Relaxed surfaces of ZnAlNOF6 (Pnma)

Miller indices refer to the conventional cell with roughly a = 7.1 Å, b = 7.0 Å, c = 9.4 Å. A slab's termination, or an adsorbate's site, needn't be the most stable one. Unless it was free, the lattice is the bulk crystal's, which may come from another functional.

A (101) slab (8 Al, 48 F, 8 N, 8 O and 8 Zn atoms), relaxed in r2SCAN+rVV10 with the first 26 atoms held:
80
Lattice="7.0192 0 0 0 11.7615 0 0 0 27.2621" pbc="T T F"
F 3.902 1.541 11.67
F 6.627 1.541 11.67
F 1.755 8.754 12.449
F 0.141 10.932 12.378
F 3.368 10.932 12.378
F 3.902 6.267 12.532
F 6.627 6.267 12.532
O 5.264 8.671 12.61
N 1.755 2.354 12.711
F 5.264 3.457 13.231
O 1.755 3.28 13.265
Zn 1.755 10.556 13.491
N 1.755 7.036 13.607
N 5.264 8.94 13.656
Zn 5.264 5.42 13.771
F 1.755 0.757 14.031
O 5.264 0.934 13.997
N 5.264 1.861 14.551
O 1.755 7.305 14.652
F 0.393 9.709 14.73
F 3.117 9.709 14.73
F 5.264 7.222 14.813
F 3.651 5.045 14.884
F 6.878 5.045 14.884
F 0.393 2.674 15.593
F 3.117 2.674 15.593
O 5.264 4.806 7.334
F 5.264 11.016 7.538
O 5.264 8.603 8.316
N 5.264 4.781 8.426
Zn 5.264 0.885 8.508
N 5.264 9.546 8.851
F 0.148 5.542 9.008
F 3.361 5.542 9.008
F 5.264 2.694 9.126
F 0.022 0.769 9.216
F 3.488 0.769 9.216
F 0.384 10.203 9.986
F 3.125 10.203 9.986
F 0.254 7.65 10.384
F 3.255 7.65 10.384
F 5.264 6.213 10.471
Zn 1.755 8.869 10.517
Al 0 5.908 10.74
Al 3.51 5.908 10.74
F 5.264 11.425 10.659
Al 0.042 0.013 10.827
Al 3.468 0.013 10.827
F 1.755 0.424 10.958
F 3.74 4.186 11.121
F 6.788 4.186 11.121
F 1.755 5.743 11.146
Zn 5.264 2.962 11.188
F 0.231 0.029 16.141
F 3.279 0.029 16.141
Zn 1.755 1.252 16.074
F 5.264 10.233 16.117
F 5.264 3.79 16.304
Al 3.551 4.202 16.435
Al 6.978 4.202 16.435
Al 0 10.069 16.523
Al 3.509 10.069 16.523
F 1.755 4.551 16.603
Zn 5.264 7.107 16.745
F 1.755 9.763 16.791
F 3.764 8.326 16.878
F 6.765 8.326 16.878
F 3.894 5.773 17.277
F 6.635 5.773 17.277
F 3.532 3.446 18.046
F 6.997 3.446 18.046
F 1.755 1.521 18.136
F 3.658 10.434 18.254
F 6.871 10.434 18.254
N 1.755 6.43 18.411
Zn 1.755 3.33 18.754
N 1.755 11.195 18.836
O 1.755 7.374 18.946
F 1.755 4.961 19.724
O 1.755 11.17 19.928

A (110) slab (12 Al, 72 F, 12 N, 12 O and 12 Zn atoms), relaxed in r2SCAN+rVV10:
120
Lattice="9.4213 0 0 0 9.9419 0 0 0 29.4306" pbc="T T F"
O 0.906 1.366 6.623
F 5.613 2.742 7.017
F 0.766 8.651 7.085
F 9.188 6.199 7.279
N 0.585 0.855 7.535
F 8.136 1.155 7.679
F 3.596 4.026 7.748
O 7.025 5.115 7.869
F 7.805 8.311 7.976
N 8.033 4.96 8.237
Al 0.038 7.658 8.312
Al 4.635 2.653 8.367
Zn 7.09 0.003 8.802
Zn 2.471 5.238 8.751
F 1.678 6.971 8.785
F 5.459 1.128 8.944
F 3.169 1.969 9.012
F 1.212 4.026 9.413
F 4.121 5.994 9.513
F 0.27 8.966 9.569
O 3.59 9.088 9.645
F 5.279 3.643 9.681
F 8.704 6.703 9.703
F 6.132 8.546 9.988
F 0.773 1.377 10.188
N 4.113 8.367 10.26
F 7.841 0.523 10.547
F 6.398 5.734 10.495
Zn 2.09 2.697 10.657
Al 4.847 5.02 10.869
Al 0.059 0.018 11.063
F 3.251 4.281 11.075
Zn 7.389 7.322 11.108
N 5.458 1.73 11.725
F 1.66 9.447 11.66
F 3.397 1.593 11.824
O 1.151 6.309 11.8
F 8.763 8.53 11.902
F 4.364 6.344 12.003
F 0.941 3.366 12.19
F 5.542 4.074 12.233
F 9.273 1.034 12.547
O 5.902 1.185 12.544
F 8.148 5.892 12.504
N 0.709 5.733 12.605
F 4.015 8.831 12.585
F 6.321 7.853 12.688
F 7.983 3.142 13.102
Zn 2.62 0.227 13.244
Al 4.767 7.414 13.423
Al 0.157 2.499 13.561
Zn 6.941 4.721 13.655
F 1.745 1.832 14.027
F 5.517 5.993 14.236
F 3.199 7.009 14.152
N 8.743 9.094 14.336
O 3.62 4.044 14.416
F 1.375 9.042 14.441
F 4.122 0.813 14.458
F 0.482 3.95 14.594
F 5.192 8.455 14.837
F 8.832 1.65 14.972
F 6.085 3.363 14.989
O 8.331 8.361 15.015
N 4.033 3.311 15.094
F 0.807 6.412 15.195
F 7.91 5.396 15.278
F 6.456 0.63 15.403
Zn 2.23 7.683 15.776
Al 4.868 9.906 15.87
Al 0.056 4.991 16.008
Zn 7.331 2.236 16.187
F 3.272 9.263 16.328
F 1.611 4.552 16.743
F 8.726 3.573 16.845
N 5.42 6.671 16.826
O 1.191 1.277 16.886
F 4.562 1.429 16.883
F 3.437 6.512 16.926
F 0.831 8.331 17.197
F 5.651 9.039 17.241
F 9.074 6.06 17.427
F 4.053 3.875 17.528
F 8.108 0.87 17.606
O 5.861 6.095 17.63
N 0.747 0.732 17.706
F 6.37 2.958 17.771
Zn 2.679 5.083 18.323
Al 4.77 2.445 18.368
F 7.962 8.124 18.356
Al 0.137 7.384 18.561
Zn 6.801 9.707 18.774
F 3.13 1.94 18.883
F 1.687 6.67 18.935
F 5.483 1.085 19.242
N 8.823 4.038 19.171
F 1.422 3.859 19.443
F 3.993 5.702 19.727
O 8.301 3.317 19.786
F 0.569 8.761 19.75
F 4.981 3.439 19.861
F 8.832 6.41 19.918
F 5.923 8.379 20.017
F 7.88 0.493 20.418
F 0.749 1.335 20.486
Zn 2.379 2.46 20.629
F 6.388 5.434 20.646
Zn 7.181 7.167 20.68
Al 4.748 4.747 21.119
Al 9.346 9.752 21.064
N 3.323 7.445 21.193
F 3.094 4.093 21.455
O 2.315 7.289 21.562
F 8.306 8.378 21.683
F 3.425 1.308 21.752
N 5.295 1.608 21.896
F 4.478 6.205 22.152
F 5.477 3.753 22.345
F 0.902 9.663 22.414
O 5.616 1.097 22.808

A (011) slab (8 Al, 48 F, 8 N, 8 O and 8 Zn atoms), relaxed in r2SCAN+rVV10 with the first 30 atoms held:
80
Lattice="7.0407 0 0 0 11.7486 0 0 0 25.1975" pbc="T T F"
F 1.61 1.285 10.884
Zn 4.946 4.862 10.871
F 1.91 7.159 10.884
Zn 5.615 10.736 10.871
Al 0 2.097 10.999
Al 3.52 7.971 10.999
F 5.431 2.909 11.115
Zn 1.425 5.206 11.127
F 5.13 8.783 11.115
Zn 2.095 11.08 11.127
F 6.553 5.864 11.617
F 4.008 11.738 11.617
F 0.758 3.467 11.843
F 2.762 9.341 11.843
F 6.743 1.307 12.599
F 3.818 7.181 12.599
F 4.279 4.674 12.743
F 6.282 10.548 12.743
N 4.11 1.648 12.853
N 6.451 7.523 12.853
O 3.111 1.977 13.098
F 1.91 5.531 13.068
O 0.409 7.852 13.098
F 1.61 11.405 13.068
Al 0 0 13.814
Al 3.52 5.874 13.814
O 6.631 3.897 14.529
O 3.93 9.771 14.529
F 5.431 0.343 14.559
F 5.13 6.217 14.559
F 6.582 4.493 6.706
F 3.975 11.2 6.903
F 4.23 8.646 7.131
N 5.948 11.175 7.145
O 6.271 0.439 7.383
O 3.488 6.251 7.471
F 1.827 9.637 7.504
F 1.772 3.707 7.654
N 4.391 6.772 7.766
Al 3.448 9.982 8.112
Al 0.176 4.254 8.237
O 3.818 2.377 8.651
O 6.8 8.238 8.723
F 5.139 10.296 8.901
F 5.581 4.593 8.968
N 2.842 2.615 9.064
N 0.728 8.558 9.094
F 0.855 5.556 9.152
F 2.826 11.217 9.243
F 0.224 2.85 9.338
F 3.243 8.713 9.397
F 4.306 6.612 10.144
F 6.253 0.73 10.157
F 3.031 4.285 10.388
F 0.477 10.139 10.399
F 0.787 1.268 14.881
F 2.737 7.043 14.852
F 3.112 4.492 15.015
F 0.38 10.579 15.127
F 6.108 8.519 15.402
N 6.869 3.944 15.578
N 3.674 9.72 15.573
F 4.535 2.591 15.982
F 0.313 6.013 16.218
F 3.183 0.145 16.377
F 1.519 8.706 16.367
Zn 5.064 0.703 16.479
Zn 5.589 6.886 16.514
Al 3.498 3.887 16.612
Al 6.995 9.554 16.615
Zn 1.363 0.805 16.736
Zn 2.077 6.868 16.697
F 5.457 10.514 16.827
F 4.964 4.803 16.95
F 2.322 2.651 17.053
F 3.889 7.454 17.176
F 6.632 1.447 17.276
F 2.526 5.086 17.452
F 0.819 10.811 17.559
F 6.555 8.284 17.778

A (010) slab (8 Al, 48 F, 8 N, 8 O and 8 Zn atoms), relaxed in r2SCAN+rVV10:
80
Lattice="7.0407 0 0 0 9.4213 0 0 0 27.9785" pbc="T T F"
F 1.355 0.856 6.967
F 1.819 7.739 7.203
F 6.364 7.938 7.247
F 5.609 5.055 7.495
Al 0.64 8.95 7.678
N 0.029 4.004 7.931
N 4.03 0.214 8.101
F 6.458 0.541 8.63
F 4.004 7.661 8.584
O 6.775 3.331 8.741
Zn 5.696 6.581 8.704
Zn 2.304 6.637 8.778
O 3.61 0.76 8.933
F 3.105 4.834 8.855
F 0.526 5.968 9.025
F 1.277 8.752 9.391
F 6.102 7.922 10.18
F 5.113 5.464 10.3
Al 6.849 0.074 10.404
F 0.77 1.525 10.584
F 4.196 3.127 10.585
Al 3.473 4.745 10.612
F 2.769 6.435 10.727
F 5.328 0.787 10.872
F 1.867 4.029 10.992
O 0.348 5.857 12.027
F 0.323 8.975 12.047
Zn 1.398 2.547 12.214
N 6.408 5.451 12.216
F 3.011 1.325 12.265
Zn 4.857 2.186 12.254
F 6.514 3.327 12.286
N 2.967 8.595 12.318
F 3.827 4.841 12.387
O 3.918 8.213 12.65
F 5.461 0.629 13.463
F 0.763 1.471 13.75
F 1.896 3.859 13.769
Al 0.005 9.297 13.835
F 4.275 2.982 14.016
F 6.286 7.692 13.962
Al 3.515 4.586 14.144
F 2.757 6.182 14.229
F 1.625 8.569 14.209
F 5.1 5.34 14.516
O 6.643 3.503 15.329
F 6.734 0.13 15.592
N 0.554 3.885 15.66
F 0.509 6.035 15.713
Zn 5.704 6.897 15.724
F 4.047 8.038 15.693
N 4.153 0.74 15.762
Zn 2.123 7.257 15.764
F 3.198 4.265 15.931
O 3.172 1.147 15.952
F 1.653 8.74 16.986
F 5.233 5.498 17.107
F 0.751 1.724 17.251
Al 0.047 0.034 17.367
F 2.75 6.236 17.394
F 6.365 7.838 17.393
Al 3.712 4.784 17.575
F 5.448 0.754 17.679
F 4.459 3.211 17.798
F 2.243 4.041 18.588
F 2.994 1.257 18.953
O 6.951 5.471 19.046
F 0.415 0.124 19.123
Zn 1.216 1.926 19.201
O 3.786 8.042 19.238
Zn 4.865 1.871 19.274
F 4.103 5.252 19.349
F 6.557 2.95 19.394
N 6.531 4.925 19.878
N 3.491 8.715 20.047
Al 2.88 4.239 20.301
F 4.952 0.344 20.484
F 4.197 3.227 20.732
F 1.701 3.028 20.775
F 2.165 5.567 21.011
